Relaxed structures from a DFT study of the hcp Ru(0001) / Al3-terminated C15 Al2Ca(111) junction

They can include metastable forms and reference structures, such as a clean host or a free molecule. Learned potentials proposed many of the starting structures, and made any amorphous part.

The stack (Al11Ca4Ru20), relaxed in r2SCAN under constraints:
35
Lattice="5.5266 0 0 -2.7633 4.7862 0 0 0 33" pbc="T T F"
Ru 0 1.595 6.5
Ru 2.763 1.595 6.5
Ru -1.382 3.988 6.5
Ru 1.382 3.988 6.5
Ru 0 0 8.606
Ru 2.763 0 8.606
Ru -1.382 2.393 8.606
Ru 1.382 2.393 8.606
Ru -0.002 1.596 10.707
Ru 2.769 1.597 10.707
Ru -1.381 3.991 10.726
Ru 1.383 3.996 10.707
Ru 2.779 0.011 12.824
Ru 5.514 0.011 12.824
Ru 1.382 2.395 12.786
Ru 4.147 2.378 12.824
Ru 0.034 1.617 14.893
Ru 2.731 1.618 14.893
Ru -1.381 3.991 14.888
Ru 1.383 3.954 14.891
Al 2.779 0.009 16.874
Al 5.512 0.01 16.877
Al 4.146 2.377 16.876
Ca 1.381 2.395 18.394
Al -1.382 3.987 19.129
Ca 4.147 0.796 19.752
Al 1.379 0.796 21.47
Al -0.001 3.188 21.466
Al 2.762 3.19 21.462
Ca 4.143 0.797 23.223
Al 1.379 2.392 23.806
Ca -1.384 3.987 24.388
Al -0.002 1.594 26.136
Al 2.761 1.594 26.136
Al 1.379 3.987 26.136

The stack (Al11Ca4Ru20), relaxed in r2SCAN under constraints:
35
Lattice="5.5266 0 0 -2.7633 4.7862 0 0 0 33" pbc="T T F"
Ru 0 1.595 6.5
Ru 2.763 1.595 6.5
Ru -1.382 3.988 6.5
Ru 1.382 3.988 6.5
Ru 0 0 8.606
Ru 2.763 0 8.606
Ru -1.382 2.393 8.606
Ru 1.382 2.393 8.606
Ru 0.001 1.601 10.708
Ru 2.764 1.599 10.726
Ru -1.377 3.99 10.708
Ru 1.38 3.99 10.708
Ru 0.001 0.002 12.794
Ru -1.366 2.405 12.821
Ru 1.368 2.405 12.82
Ru 0.001 4.77 12.82
Ru 0.001 1.562 14.9
Ru 2.764 1.597 14.864
Ru -1.414 4.011 14.901
Ru 1.415 4.01 14.901
Al 2.765 0.006 16.875
Al 1.386 2.393 16.875
Al 4.143 2.393 16.874
Ca 0.002 0.002 18.4
Al 0.003 3.196 19.163
Ca 2.763 1.601 19.794
Al 0.005 1.6 21.485
Al -1.379 3.996 21.48
Al 1.387 3.994 21.477
Ca 2.768 1.601 23.235
Al 0.005 0.006 23.818
Ca 0.005 3.197 24.4
Al 1.387 0.804 26.147
Al 4.15 0.804 26.147
Al 2.768 3.197 26.147

The stack (Al11Ca4Ru20), relaxed in r2SCAN under constraints:
35
Lattice="5.5266 0 0 -2.7633 4.7862 0 0 0 33" pbc="T T F"
Ru 0 1.595 6.5
Ru 2.763 1.595 6.5
Ru -1.382 3.988 6.5
Ru 1.382 3.988 6.5
Ru 0 0 8.606
Ru 2.763 0 8.606
Ru -1.382 2.393 8.606
Ru 1.382 2.393 8.606
Ru 0.002 1.597 10.713
Ru 2.765 1.59 10.718
Ru -1.373 3.995 10.718
Ru 1.376 3.995 10.718
Ru 1.386 2.396 12.798
Ru 4.142 2.396 12.798
Ru 2.764 4.783 12.799
Ru 2.766 0.002 12.85
Ru 0 1.598 14.888
Ru 2.765 1.638 14.898
Ru -1.415 3.969 14.898
Ru 1.418 3.969 14.9
Al 1.399 0.789 16.892
Al 4.129 0.79 16.892
Al 0 3.212 16.893
Ca 2.765 3.19 18.419
Al 0.001 1.597 19.143
Ca 2.763 0.002 19.761
Al -1.38 2.394 21.478
Al 1.385 2.392 21.475
Al -2.759 4.784 21.481
Ca 0.005 4.782 23.237
Al 2.768 3.187 23.819
Ca 0.005 1.592 24.402
Al 2.768 1.592 26.149
Al -1.377 3.985 26.149
Al 1.387 3.985 26.149

One of the parted halves (Al11Ca4), relaxed in r2SCAN with the first 6 atoms held:
15
Lattice="5.5266 0 0 -2.7633 4.7862 0 0 0 33" pbc="T T F"
Ca 4.143 0.797 23.223
Al 1.379 2.392 23.806
Ca -1.384 3.987 24.388
Al -0.002 1.594 26.136
Al 2.761 1.594 26.136
Al 1.379 3.987 26.136
Al 2.763 0.009 16.845
Al 5.523 0.006 16.848
Al 4.14 2.395 16.847
Ca 1.377 2.396 18.431
Al -1.384 3.992 19.141
Ca 4.145 0.8 19.765
Al 1.381 0.8 21.468
Al 0 3.191 21.469
Al 2.761 3.19 21.467
